Relaxed structures from a DFT study of Sc on Ga's site next to interstitial H in GaN (P63mc)

They can include metastable forms and reference structures, such as a clean host or a free molecule. Learned potentials proposed many of the starting structures, and made any amorphous part.

A periodic cell (Ga77HN78Sc, charge -1), relaxed in HSE06:
157
Lattice="11.1438 -2.7574 5.1846 -1.592 -8.2721 10.3692 6.3679 -5.5148 -10.3692" pbc="T T T"
N 7.962 -6.432 -8.426
Ga 6.369 -7.345 -7.787
N 12.714 -7.356 -5.825
N 6.369 -7.348 -5.833
N 9.545 -7.349 -5.83
N 4.761 -4.609 -5.791
Ga 6.374 -9.186 -5.203
Ga 4.779 -6.444 -5.172
Ga 7.957 -6.437 -5.177
Ga 11.136 -6.437 -5.182
N 6.383 -9.186 -3.264
N 9.57 -9.181 -3.255
N 12.738 -9.191 -3.234
N 15.913 -9.198 -3.232
N 4.782 -6.447 -3.22
N 7.958 -6.439 -3.224
N 11.141 -6.434 -3.23
N 3.186 -3.685 -3.224
N 6.367 -3.678 -3.229
Ga 4.77 -10.071 -2.641
Ga 7.977 -10.103 -2.62
Ga 11.146 -10.108 -2.594
Ga 14.327 -10.112 -2.596
Ga 6.374 -7.371 -2.567
Ga 9.552 -7.353 -2.591
Ga 12.731 -7.353 -2.593
Ga 15.898 -7.367 -2.561
Ga 4.781 -4.606 -2.591
Ga 7.958 -4.599 -2.593
N 6.477 -13.001 -0.742
N 8.034 -10.072 -0.701
N 4.718 -9.954 -0.742
N 11.166 -10.106 -0.641
N 14.332 -10.107 -0.644
N 6.385 -7.375 -0.62
N 3.163 -7.315 -0.64
N 9.565 -7.338 -0.639
N 12.737 -7.349 -0.637
N 4.789 -4.613 -0.638
N 7.963 -4.596 -0.639
N 11.146 -4.594 -0.648
N 3.211 -1.879 -0.641
Sc 4.878 -11.892 -0.017
Ga 7.887 -11.901 0.028
Ga 11.134 -11.947 0
Ga 14.317 -11.945 -0.019
Ga 6.377 -9.285 0.029
Ga 9.573 -9.181 -0.013
Ga 12.744 -9.189 0
Ga 4.794 -6.457 -0.004
Ga 7.957 -6.443 0.001
Ga 11.147 -6.428 0
Ga 14.325 -6.435 0.009
Ga 3.199 -3.699 -0.003
Ga 6.371 -3.678 -0.003
Ga 9.553 -3.679 -0.006
Ga 1.617 -0.964 -0.02
H 6.365 -11.034 0.672
N 14.309 -11.934 1.92
N 3.189 -9.191 1.945
N 9.551 -9.192 1.949
N 9.556 -3.68 1.943
N 9.558 -14.712 1.954
N 8.004 -11.971 2.008
N 11.153 -11.947 1.957
N 12.734 -9.186 1.953
N 6.372 -9.143 2.009
N 1.59 -6.433 1.953
N 4.775 -6.427 1.954
N 7.966 -6.425 1.958
N 11.143 -6.437 1.954
N 3.186 -3.676 1.951
N 6.373 -3.678 1.952
N 4.74 -11.969 2.082
Ga 6.376 -12.858 2.611
Ga 9.574 -12.878 2.608
Ga 12.741 -12.866 2.588
Ga 4.79 -10.108 2.611
Ga 7.953 -10.116 2.594
Ga 11.141 -10.111 2.589
Ga 14.324 -10.108 2.593
Ga 3.189 -7.355 2.584
Ga 9.549 -7.357 2.589
Ga 12.734 -7.352 2.594
Ga 6.371 -7.33 2.609
Ga 1.594 -4.592 2.582
Ga 4.778 -4.594 2.587
Ga 7.966 -4.593 2.592
Ga 11.145 -4.596 2.587
Ga 3.184 -1.833 2.584
Ga 6.369 -1.84 2.59
N 14.25 -15.667 4.521
N 12.723 -12.867 4.544
N 1.602 -10.115 4.54
N 11.139 -10.109 4.547
N 3.187 -7.354 4.537
N 9.547 -7.359 4.547
N 12.73 -7.346 4.548
N 1.597 -4.592 4.531
N 4.777 -4.597 4.54
N 7.95 -4.613 4.546
N 11.136 -4.606 4.542
N 6.373 -12.874 4.57
N 9.558 -12.873 4.565
N 4.773 -10.103 4.571
N 7.958 -10.111 4.557
N 6.363 -7.345 4.566
Ga 12.722 -14.716 5.178
Ga 4.772 -11.951 5.177
Ga 7.962 -11.95 5.187
Ga 11.143 -11.949 5.188
Ga 14.304 -11.909 5.166
Ga 3.183 -9.186 5.193
Ga 6.367 -9.188 5.188
Ga 9.547 -9.194 5.184
Ga 12.723 -9.178 5.184
Ga 1.599 -6.43 5.166
Ga 4.77 -6.431 5.19
Ga 7.957 -6.439 5.19
Ga 11.136 -6.434 5.181
Ga 3.19 -3.671 5.17
Ga 6.368 -3.678 5.179
Ga 9.538 -3.679 5.178
N 12.725 -14.71 7.14
N 7.96 -11.948 7.143
N 11.148 -11.947 7.142
N 3.18 -9.185 7.146
N 6.367 -9.192 7.144
N 9.552 -9.192 7.139
N 1.605 -6.428 7.106
N 4.77 -6.432 7.142
N 7.958 -6.438 7.143
N 11.142 -6.433 7.136
Ga 0.031 -7.382 7.728
Ga 9.553 -12.868 7.771
Ga 12.746 -12.871 7.769
Ga 1.596 -10.118 7.778
Ga 4.772 -10.111 7.777
Ga 7.959 -10.11 7.778
Ga 11.144 -10.109 7.776
Ga 6.36 -7.354 7.775
Ga 9.552 -7.354 7.776
Ga 3.173 -7.343 7.801
N 4.775 -10.11 9.73
N 7.961 -10.109 9.732
N 11.145 -10.11 9.728
N 6.363 -7.353 9.723
N 9.552 -7.353 9.728
N 3.178 -7.336 9.747
Ga 11.149 -11.958 10.348
Ga 3.18 -9.175 10.366
Ga 6.364 -9.189 10.363
Ga 9.552 -9.192 10.374
N 11.148 -11.979 12.289
N 6.364 -9.188 12.313
N 9.556 -9.19 12.333
Ga 7.948 -10.116 12.962

A periodic cell (Ga77HN78Sc, charge +1), relaxed in HSE06:
157
Lattice="11.1438 -2.7574 5.1846 -1.592 -8.2721 10.3692 6.3679 -5.5148 -10.3692" pbc="T T T"
N 7.961 -6.436 -8.411
Ga 6.365 -7.354 -7.784
N 6.357 -7.361 -5.832
N 9.559 -7.361 -5.831
N 12.737 -7.355 -5.82
N 4.762 -4.6 -5.832
Ga 6.366 -9.196 -5.183
Ga 7.956 -6.48 -5.204
Ga 4.772 -6.436 -5.187
Ga 11.146 -6.444 -5.194
N 7.97 -6.503 -3.257
N 6.31 -3.631 -3.257
N 6.36 -9.203 -3.231
N 9.556 -9.215 -3.234
N 12.739 -9.205 -3.234
N 15.918 -9.194 -3.233
N 11.146 -6.463 -3.232
N 4.777 -6.431 -3.233
N 3.167 -3.675 -3.232
Sc 8.034 -4.55 -2.679
Ga 4.772 -10.113 -2.588
Ga 7.954 -10.114 -2.591
Ga 11.147 -10.118 -2.592
Ga 14.331 -10.115 -2.592
Ga 6.359 -7.37 -2.596
Ga 9.555 -7.398 -2.588
Ga 12.752 -7.382 -2.591
Ga 15.915 -7.358 -2.599
Ga 4.754 -4.592 -2.595
N 6.367 -12.867 -0.629
N 4.777 -10.11 -0.636
N 7.96 -10.111 -0.635
N 11.146 -10.111 -0.64
N 14.327 -10.113 -0.639
N 3.185 -7.351 -0.64
N 9.553 -7.356 -0.638
N 12.732 -7.357 -0.639
N 6.37 -7.349 -0.644
N 4.779 -4.593 -0.642
N 7.975 -4.586 -0.62
N 11.151 -4.605 -0.611
N 3.182 -1.84 -0.637
Ga 4.775 -11.947 0.001
Ga 7.957 -11.948 0.004
Ga 11.144 -11.946 -0.002
Ga 14.328 -11.948 0.002
Ga 3.19 -9.188 -0.003
Ga 6.367 -9.187 -0.007
Ga 9.554 -9.196 -0.002
Ga 12.737 -9.197 0.002
Ga 11.143 -6.455 0.022
Ga 4.777 -6.432 -0.004
Ga 7.96 -6.436 0.003
Ga 14.319 -6.435 0.001
Ga 3.184 -3.678 -0.001
Ga 6.366 -3.674 0.004
Ga 9.559 -3.673 0.03
Ga 1.592 -0.92 0
N 9.554 -14.713 1.948
N 3.192 -9.186 1.95
N 6.367 -9.184 1.946
N 4.777 -6.432 1.95
N 4.772 -11.947 1.959
N 7.957 -11.95 1.971
N 11.15 -11.947 1.951
N 14.329 -11.949 1.954
N 9.558 -9.188 1.951
N 12.735 -9.193 1.955
N 1.593 -6.434 1.954
N 7.96 -6.435 1.955
N 11.14 -6.435 1.964
N 3.185 -3.679 1.951
N 6.368 -3.676 1.955
N 9.556 -3.674 1.968
Ga 6.354 -12.875 2.578
Ga 9.568 -12.878 2.564
Ga 12.74 -12.865 2.592
Ga 4.781 -10.103 2.583
Ga 7.96 -10.091 2.563
Ga 11.146 -10.11 2.591
Ga 14.328 -10.11 2.591
Ga 9.549 -7.351 2.593
Ga 12.73 -7.357 2.597
Ga 3.189 -7.348 2.59
Ga 6.366 -7.347 2.589
Ga 1.596 -4.594 2.592
Ga 4.777 -4.596 2.59
Ga 7.959 -4.596 2.59
Ga 11.145 -4.597 2.602
Ga 3.188 -1.844 2.584
Ga 6.367 -1.842 2.595
N 9.566 -12.878 4.526
N 12.743 -12.87 4.546
N 1.592 -10.11 4.546
N 4.774 -10.099 4.538
N 7.959 -10.094 4.525
N 6.368 -7.351 4.545
N 12.736 -7.355 4.549
N 3.181 -7.349 4.544
N 9.552 -7.347 4.546
N 1.59 -4.595 4.545
N 4.778 -4.598 4.543
N 7.961 -4.596 4.544
N 14.328 -15.625 4.553
N 6.344 -12.88 4.569
N 11.141 -10.113 4.551
N 11.145 -4.595 4.551
Ga 7.954 -11.952 4.994
Ga 12.737 -14.708 5.184
Ga 11.162 -11.954 5.171
Ga 4.733 -11.929 5.164
Ga 3.18 -9.182 5.184
Ga 6.362 -9.184 5.174
Ga 9.557 -9.174 5.171
Ga 12.739 -9.191 5.184
Ga 1.594 -6.43 5.189
Ga 4.774 -6.433 5.181
Ga 7.958 -6.43 5.183
Ga 11.148 -6.432 5.182
Ga 3.187 -3.687 5.181
Ga 6.37 -3.682 5.18
Ga 9.551 -3.678 5.183
H 9.055 -11.318 6.722
N 8.214 -11.805 7.035
N 12.732 -14.706 7.138
N 11.161 -11.951 7.14
N 3.164 -9.172 7.137
N 6.346 -9.179 7.136
N 9.558 -9.179 7.14
N 1.583 -6.432 7.141
N 4.768 -6.435 7.136
N 7.96 -6.438 7.138
N 11.151 -6.431 7.135
Ga 12.766 -12.869 7.777
Ga 1.585 -10.111 7.78
Ga 4.738 -10.083 7.781
Ga 11.161 -10.101 7.793
Ga -0.002 -7.352 7.787
Ga 3.173 -7.342 7.781
Ga 6.355 -7.328 7.779
Ga 9.565 -7.33 7.777
Ga 9.687 -12.972 7.851
Ga 7.938 -9.945 7.852
N 4.774 -10.106 9.73
N 11.142 -10.111 9.739
N 3.182 -7.35 9.737
N 6.368 -7.353 9.731
N 9.55 -7.356 9.73
N 7.955 -10.101 9.758
Ga 11.158 -11.943 10.389
Ga 3.178 -9.192 10.366
Ga 6.35 -9.181 10.391
Ga 9.562 -9.183 10.39
N 11.14 -11.946 12.332
N 6.365 -9.191 12.334
N 9.549 -9.193 12.333
Ga 7.959 -10.108 12.972

A periodic cell (Ga77HN78Sc, net moment 1 μB), relaxed in HSE06:
157
Lattice="11.1438 -2.7574 5.1846 -1.592 -8.2721 10.3692 6.3679 -5.5148 -10.3692" pbc="T T T"
N 7.962 -6.436 -8.421
Ga 6.367 -7.351 -7.785
N 9.544 -7.354 -5.829
N 12.707 -7.357 -5.83
N 6.367 -7.349 -5.831
N 4.768 -4.602 -5.81
Ga 6.375 -9.187 -5.199
Ga 4.775 -6.439 -5.182
Ga 7.958 -6.438 -5.182
Ga 11.13 -6.436 -5.186
N 6.381 -9.183 -3.25
N 9.559 -9.188 -3.24
N 12.736 -9.192 -3.236
N 15.916 -9.196 -3.237
N 4.778 -6.439 -3.23
N 7.963 -6.434 -3.231
N 11.141 -6.434 -3.234
N 3.185 -3.681 -3.232
N 6.369 -3.678 -3.235
Ga 4.776 -10.074 -2.627
Ga 7.967 -10.108 -2.608
Ga 11.146 -10.11 -2.597
Ga 14.325 -10.113 -2.597
Ga 6.373 -7.351 -2.593
Ga 9.553 -7.353 -2.594
Ga 12.73 -7.354 -2.596
Ga 15.899 -7.365 -2.575
Ga 4.779 -4.599 -2.597
Ga 7.961 -4.594 -2.598
N 6.473 -12.947 -0.698
N 7.98 -10.102 -0.658
N 4.761 -9.983 -0.697
N 11.152 -10.109 -0.643
N 14.329 -10.108 -0.645
N 12.737 -7.352 -0.642
N 3.17 -7.323 -0.642
N 6.384 -7.335 -0.64
N 9.558 -7.35 -0.641
N 4.785 -4.601 -0.643
N 7.966 -4.591 -0.645
N 11.147 -4.597 -0.647
N 3.205 -1.865 -0.643
Sc 4.79 -11.943 -0.056
Ga 7.985 -11.953 -0.011
Ga 11.158 -11.946 -0.002
Ga 14.327 -11.945 -0.013
Ga 6.379 -9.173 -0.01
Ga 9.562 -9.188 -0.006
Ga 12.739 -9.189 -0.004
Ga 4.781 -6.435 -0.006
Ga 7.969 -6.425 -0.003
Ga 11.147 -6.433 -0.003
Ga 14.325 -6.434 0.002
Ga 3.193 -3.691 -0.004
Ga 6.372 -3.677 -0.006
Ga 1.618 -0.953 -0.011
H 6.341 -11.046 0.936
N 9.551 -14.708 1.948
N 14.318 -11.938 1.935
N 3.185 -9.189 1.948
N 12.734 -9.187 1.949
N 4.777 -6.433 1.949
N 3.186 -3.679 1.949
N 6.37 -3.678 1.949
N 9.552 -3.687 1.94
N 4.767 -11.955 2.039
N 7.978 -11.956 1.968
N 11.15 -11.947 1.953
N 6.372 -9.175 1.968
N 9.555 -9.191 1.95
N 1.59 -6.433 1.953
N 7.964 -6.433 1.951
N 11.144 -6.435 1.951
Ga 6.378 -12.879 2.616
Ga 9.57 -12.876 2.597
Ga 12.74 -12.867 2.587
Ga 4.772 -10.098 2.617
Ga 7.969 -10.106 2.6
Ga 11.146 -10.109 2.59
Ga 14.325 -10.104 2.589
Ga 3.185 -7.35 2.587
Ga 9.554 -7.353 2.589
Ga 12.735 -7.351 2.59
Ga 6.37 -7.337 2.597
Ga 1.593 -4.593 2.585
Ga 4.777 -4.595 2.587
Ga 7.96 -4.598 2.588
Ga 11.145 -4.597 2.585
Ga 3.185 -1.841 2.587
Ga 6.364 -1.841 2.586
N 14.226 -15.682 4.507
N 9.554 -12.869 4.55
N 12.734 -12.867 4.543
N 1.598 -10.113 4.539
N 11.142 -10.109 4.544
N 3.186 -7.354 4.539
N 6.365 -7.357 4.549
N 9.551 -7.356 4.544
N 12.732 -7.346 4.544
N 1.595 -4.594 4.536
N 4.774 -4.599 4.54
N 7.944 -4.619 4.541
N 11.142 -4.596 4.542
N 6.376 -12.872 4.563
N 4.775 -10.104 4.564
N 7.961 -10.11 4.55
Ga 12.7 -14.714 5.176
Ga 4.774 -11.951 5.178
Ga 7.964 -11.948 5.189
Ga 11.144 -11.947 5.183
Ga 14.313 -11.911 5.175
Ga 3.181 -9.188 5.188
Ga 6.369 -9.192 5.189
Ga 9.553 -9.192 5.185
Ga 12.726 -9.179 5.183
Ga 1.598 -6.431 5.171
Ga 4.775 -6.435 5.182
Ga 7.956 -6.446 5.185
Ga 11.14 -6.433 5.181
Ga 3.186 -3.676 5.177
Ga 6.363 -3.68 5.178
Ga 9.528 -3.701 5.176
N 12.729 -14.708 7.134
N 7.963 -11.946 7.141
N 11.146 -11.947 7.137
N 3.184 -9.19 7.14
N 6.371 -9.193 7.141
N 9.554 -9.191 7.139
N 1.607 -6.43 7.119
N 4.78 -6.433 7.134
N 7.962 -6.438 7.138
N 11.143 -6.433 7.135
Ga 0.032 -7.374 7.742
Ga 9.554 -12.869 7.771
Ga 12.738 -12.869 7.77
Ga 1.596 -10.117 7.774
Ga 4.777 -10.113 7.772
Ga 7.964 -10.109 7.779
Ga 11.144 -10.11 7.777
Ga 3.191 -7.352 7.775
Ga 6.369 -7.354 7.772
Ga 9.554 -7.354 7.777
N 4.781 -10.113 9.725
N 7.966 -10.107 9.735
N 11.145 -10.11 9.733
N 3.212 -7.354 9.728
N 6.375 -7.353 9.723
N 9.556 -7.354 9.733
Ga 7.965 -11.95 10.359
Ga 11.147 -11.956 10.355
Ga 3.19 -9.193 10.362
Ga 6.367 -9.189 10.358
Ga 9.555 -9.191 10.379
N 11.148 -11.967 12.303
N 6.357 -9.187 12.309
N 9.554 -9.191 12.35
Ga 7.933 -10.125 12.94
